Relaxed structures: In0.3125Ga0.6875As/Al0.1875Ga0.8125As0.4375Sb0.5625 on In0.375Al0.625As(001)

Each layer is strained to the substrate's lattice, and an alloy is one quasirandom cell.

Bulk Al0.1875Ga0.8125As0.4375Sb0.5625, strained in its (001) plane (3 Al, 7 As, 13 Ga and 9 Sb atoms), relaxed in r2SCAN+rVV10:
32
Lattice="8.235 0 0 0 8.235 0 0 0 11.9907" pbc="T T T"
Al 0.004 3.986 0.629
Ga 0.082 0.094 0.777
Ga 4.122 4.124 0.755
Ga 4.016 0.004 0.893
As 2.015 0.039 2.307
Sb 6.201 0.029 2.302
Sb 2.028 4.092 2.299
Sb 6.215 4.08 2.306
Ga 1.96 6.287 3.747
Ga 2.058 1.961 3.848
Ga 6.289 6.192 3.83
Ga 6.171 2.033 3.934
As 0.016 2.013 5.271
As 4.098 2 5.282
As 0.025 6.236 5.267
Sb 4.108 6.214 5.271
Al 0.017 4.125 6.544
Ga -0.001 0.011 6.742
Ga 4.104 4.005 6.673
Ga 4.122 0.095 6.837
As 2.032 0.039 8.18
As 6.206 0.042 8.191
Sb 2.023 4.091 8.201
Sb 6.211 4.092 8.2
Ga 2.06 6.285 9.605
Ga 6.174 6.298 9.635
Al 1.951 1.948 9.716
Ga 6.274 1.95 9.742
As 0.017 1.988 11.208
Sb 4.106 2.008 11.231
Sb 0.016 6.223 11.208
Sb 4.099 6.237 11.22

A superlattice of the two layers (4 Al, 35 As, 35 Ga, 9 In and 13 Sb atoms), relaxed in r2SCAN:
96
Lattice="8.235 0 0 0 8.235 0 0 0 35.2624" pbc="T T T"
In 0.058 4.128 0.693
In 0.037 8.223 0.707
In 4.084 0.052 0.79
Ga 4.054 4.067 0.763
As 6.098 4.189 2.133
As 2.129 4.095 2.307
As 6.201 8.153 2.263
As 2.038 0.012 2.388
Ga 6.16 6.142 3.626
Ga 2.059 2.068 3.744
In 6.185 2.088 3.688
Ga 2.072 6.157 3.699
As 8.206 6.153 5.039
As 4.145 6.168 5.055
As 0.082 2.069 5.19
As 4.043 2.057 5.177
Ga 4.123 4.149 6.477
Ga 8.231 4.154 6.489
Ga 4.125 8.195 6.477
Ga 8.229 8.189 6.487
As 2.064 4.219 7.811
As 2.074 8.13 7.835
As 6.174 4.119 7.87
As 6.159 8.233 7.894
In 2.081 2.074 9.292
Ga 6.159 2.077 9.282
Ga 2.077 6.157 9.27
Ga 6.164 6.16 9.269
As 0.011 6.171 10.594
As 8.134 2.06 10.713
As 4.112 6.086 10.672
As 4.222 2.16 10.798
Ga 4.133 4.169 12.227
In 8.226 4.158 12.242
In 0.009 8.192 12.232
In 4.125 8.197 12.212
As 2.162 4.124 13.722
As 6.077 4.242 13.73
As 2.078 0 13.817
As 6.175 8.115 13.785
Ga 2.106 2.082 15.141
Ga 2.088 6.157 15.149
In 6.145 2.063 15.182
Ga 6.156 6.178 15.237
As 0.126 2.064 16.577
As 0.037 6.17 16.555
As 4.086 6.186 16.61
As 4.005 2.057 16.679
Al 0.036 4.109 17.916
Ga 0.114 0.009 17.953
Ga 4.084 4.141 18.003
Ga 4.001 8.221 18.034
Sb 6.199 0.016 19.446
As 2.031 0.001 19.503
Sb 6.201 4.093 19.519
Sb 2.034 4.127 19.582
Ga 2.055 1.943 21.03
Ga 6.274 6.209 21.025
Ga 1.984 6.306 21.006
Ga 6.177 2.015 21.102
As 0.014 2.003 22.452
As 4.103 1.991 22.461
As 0.013 6.242 22.464
Sb 4.126 6.222 22.504
Al 0.011 4.12 23.725
Ga 8.229 0.011 23.931
Ga 4.106 3.992 23.867
Ga 4.124 0.105 24.037
As 2.027 0.041 25.361
As 6.209 0.047 25.376
Sb 2.015 4.089 25.386
Sb 6.215 4.09 25.39
Ga 2.054 6.291 26.788
Ga 6.177 6.306 26.814
Al 1.947 1.941 26.898
Ga 6.278 1.944 26.92
As 0.011 1.962 28.385
Sb 4.11 1.997 28.394
Sb 0.011 6.237 28.396
Sb 4.1 6.251 28.389
Al 8.227 3.975 29.753
Ga 4.128 4.122 29.879
Ga 0.061 0.098 29.99
Ga 4.016 0.01 30.067
Sb 2.024 4.078 31.385
Sb 6.213 4.076 31.425
Sb 6.171 0.035 31.529
As 2.026 0.058 31.491
Ga 1.963 6.244 32.838
Ga 2.071 2.018 33.008
Ga 6.279 6.142 32.996
Ga 6.136 2.091 33.12
As 0.018 2.052 34.385
Sb 4.067 6.102 34.392
As 0.058 6.184 34.35
As 4.075 2.14 34.495
